Relaxed structures: C2/c ZrMo2O8(001) on P21/c TaON(111)

1 cell of ZrMo2O8(001) on 1 of TaON(111), with [110] along [1-10]; the film is strained by +4.8% and −1.7% in the plane and −1.4% along its normal. The learned potential PET-MAD placed the film on the substrate, for up to three pairs of terminations. DFT then relaxed up to 6 Å on each side of the interface, with the rest of the substrate held and the rest of the film rigid, and the same atoms of each slab alone.

The interface (12 Mo, 28 N, 76 O, 28 Ta and 6 Zr atoms), relaxed in r2SCAN+rVV10:
150
Lattice="7.0629 0 0 -2.9811 6.5724 0 0 0 50.4" pbc="T T F"
O 5.91 1.252 6.507
N 3.018 1.913 6.708
O -1.968 6.114 6.835
N 1.325 5.186 6.929
Ta 2.74 0.034 7.423
Ta 3.065 6.147 7.457
Ta 4.819 2.42 7.685
Ta 1.749 3.251 7.659
N 3.544 4.091 8
O -0.311 3.184 8.073
N 4.56 0.675 8.546
O 1.756 1.409 8.732
O -0.534 5.623 9.168
N 3.713 6.269 9.389
O 1.592 3.898 9.611
N 4.868 2.898 9.781
Ta -0.428 3.874 10.149
Ta 3.491 4.359 10.13
Ta 1.394 0.411 10.436
Ta 5.268 0.871 10.439
N -0.013 1.858 10.783
O 3.285 0.847 10.965
N -1.863 5.051 11.191
O 2.423 5.738 11.448
O 3.019 3.359 11.879
N 0.247 4.057 12.118
O 5.137 1.705 12.384
N 1.363 0.686 12.539
Ta 3.158 1.655 12.933
Ta -0.031 2.146 12.885
Ta -1.202 5.234 13.13
Ta 1.988 4.742 13.178
N 0.593 6.202 13.523
O 3.882 5.183 13.679
N 1.71 2.832 13.944
O -1.063 3.529 14.184
O -0.46 1.133 14.62
N 3.831 1.831 14.859
O -1.323 6.051 15.125
N 1.966 5.033 15.28
Ta 0.572 6.493 15.626
Ta 3.761 6.001 15.674
Ta 5.572 2.516 15.919
Ta 2.382 3.008 15.871
N 4.178 3.976 16.264
O 0.404 2.958 16.42
N 5.294 0.606 16.686
O 2.521 1.304 16.925
O 0.144 5.479 17.361
N -2.629 6.177 17.6
O 2.261 3.826 17.866
N 5.55 2.807 18.021
Ta 0.282 3.775 18.415
Ta 4.156 4.267 18.367
Ta 5.966 0.782 18.612
Ta 2.093 0.29 18.66
N 0.699 1.75 19.005
O 3.988 0.732 19.161
N -1.166 4.952 19.427
O 3.124 5.65 19.666
O 3.736 3.256 20.095
N 0.946 3.938 20.352
O 5.853 1.585 20.611
N 2.071 0.585 20.76
Ta 3.875 1.542 21.144
Ta 0.672 2.029 21.125
Ta 2.684 4.655 21.393
Ta -0.509 5.126 21.359
N 1.278 6.089 21.744
O 4.567 5.114 21.887
N 2.458 2.732 22.146
O -0.36 3.413 22.422
O 0.262 1.056 22.888
N 4.571 1.692 23.071
O -0.645 5.971 23.329
N 2.639 4.946 23.51
Ta -2.594 5.852 23.924
Ta 1.249 6.391 23.867
Ta 3.135 2.925 24.023
Ta -0.81 2.433 24.168
N 4.859 3.852 24.4
O 1.14 3.005 24.666
N 5.987 0.477 24.938
O 3.203 1.324 25.15
O 0.615 5.418 25.564
O -1.944 6.309 25.765
O -0.716 2.885 26.276
O 2.925 4.676 26.479
Mo 0.818 3.697 26.584
Zr 2.736 0.32 26.947
Mo 3.353 6.317 26.877
O 4.886 0.718 27.179
O 1.825 2.371 27.182
O 0.448 4.84 27.962
O -2.159 6.467 28.085
O 2.829 5.772 28.886
O 3.102 0.691 29.015
O 4.357 3.102 29.51
O 1.698 3.256 29.842
Mo -2.56 5.903 29.995
Mo 3.089 2.186 30.14
Zr 1.162 5.353 30.066
O -1 5.066 30.197
O 0.734 0.848 30.667
O 3.194 5.218 31.145
O 4.01 0.603 31.224
O 3.13 2.625 32.036
O 0.972 4.583 32.113
O -0.6 2.367 32.631
O -1.941 4.707 32.908
Mo 4.01 1.049 33.134
Mo -0.379 3.928 33.226
Zr 3.007 4.476 33.184
O 5.43 0.006 33.41
O 2.781 0.049 33.73
O 4.003 2.537 34.277
O 1.389 3.794 34.346
O -0.798 3.718 35.125
O 3.646 4.985 35.2
O 0.785 0.9 35.751
O 5.198 0.943 36.064
Mo 0.97 3.587 36.246
Zr 4.647 3.051 36.295
Mo 3.636 6.474 36.344
O 2.53 2.811 36.569
O 1.185 5.149 36.84
O -0.384 2.937 37.363
O 4.513 4.895 37.441
O 6.614 0.345 38.253
O 4.457 2.303 38.331
O 2.689 0.054 38.713
O 1.545 2.449 39.105
Mo 4.483 5.329 39.34
Mo 3.062 1.572 39.365
Zr -0.604 2.125 39.419
O -1.212 4.258 39.833
O 3.161 4.465 39.899
O 0.372 0.272 40.454
O 4.837 1.345 40.509
O 2.617 1.389 41.214
O 0.092 2.624 41.418
O 0.915 5.419 41.873
Mo -0.28 4.266 42.344
Zr 0.959 0.81 42.391
Mo 4.322 1.263 42.447
O -1.72 5.434 42.524
O 4.647 2.911 42.721
O 5.943 0.611 42.972
O 2.865 0.952 43.509
O 0.188 3.749 43.883

The strained slab of C2/c ZrMo2O8(001) alone (12 Mo, 48 O and 6 Zr atoms), relaxed in r2SCAN+rVV10:
66
Lattice="7.0629 0 0 -2.9811 6.5724 0 0 0 32" pbc="T T F"
O 0.386 3.809 6.853
O -2.281 6.57 7.226
O 4.685 0.324 7.778
O 3.029 4.604 8.005
O 2.281 2.091 8.212
Zr 2.627 0.148 8.336
Mo 3.338 6.247 8.294
Mo 0.843 3.258 8.385
O -0.351 2.1 8.844
O 0.496 4.884 9.334
O -2.018 6.115 9.517
O 2.822 6.172 10.231
O 3.204 0.682 10.279
O 4.494 3.066 10.861
O 1.809 3.268 10.916
Zr 1.19 5.38 11.323
Mo 3.17 2.187 11.399
Mo -2.472 5.95 11.368
O -0.946 5.088 11.645
O 0.876 0.907 11.995
O 3.203 5.214 12.409
O 4.019 0.599 12.488
O 3.139 2.622 13.3
O 0.981 4.579 13.377
O -0.591 2.363 13.895
O -1.932 4.703 14.172
Mo 4.019 1.046 14.398
Zr 3.016 4.472 14.448
Mo -0.37 3.924 14.49
O 5.439 0.003 14.674
O 2.79 0.045 14.993
O 4.012 2.533 15.541
O 1.398 3.79 15.61
O -0.789 3.714 16.389
O 3.655 4.981 16.463
O 0.794 0.896 17.015
O 5.207 0.939 17.328
Mo 0.979 3.584 17.51
Zr 4.656 3.047 17.558
Mo 3.645 6.47 17.608
O 2.539 2.808 17.833
O 1.194 5.145 18.104
O -0.375 2.934 18.627
O 4.522 4.891 18.705
O 6.623 0.342 19.517
O 4.466 2.299 19.595
O 2.698 0.051 19.977
O 1.554 2.445 20.369
Mo 3.071 1.568 20.629
Mo 4.492 5.325 20.604
Zr -0.595 2.121 20.683
O -1.204 4.255 21.096
O 3.17 4.461 21.163
O 0.381 0.269 21.718
O 4.846 1.341 21.773
O 2.626 1.386 22.478
O 0.101 2.62 22.682
O 0.924 5.415 23.137
Mo -0.271 4.262 23.608
Zr 0.968 0.806 23.655
Mo 4.331 1.259 23.71
O -1.711 5.43 23.788
O 4.656 2.908 23.984
O 5.952 0.607 24.236
O 2.874 0.948 24.773
O 0.197 3.745 25.147
